Relaxed surfaces of Te4PtAu (P-3m1)

Miller indices refer to the conventional cell with roughly a = 4.1 Å, c = 21.0 Å. A slab's termination, or an adsorbate's site, needn't be the most stable one. Unless it was free, the lattice is the bulk crystal's, which may come from another functional.

A (0001) slab (2 Au, 2 Pt and 8 Te atoms), relaxed in r2SCAN+rVV10:
12
Lattice="4.0874 0 0 -2.0437 3.5398 0 0 0 32.7096" pbc="T T F"
Te 0 2.36 7.102
Pt 0 0 8.45
Te 2.044 1.18 9.788
Te 0 2.36 12.237
Au 0 0 13.685
Te 2.044 1.18 15.287
Te 0 2.36 17.423
Au 0 0 19.024
Te 2.044 1.18 20.473
Te 0 2.36 22.921
Pt 0 0 24.259
Te 2.044 1.18 25.608
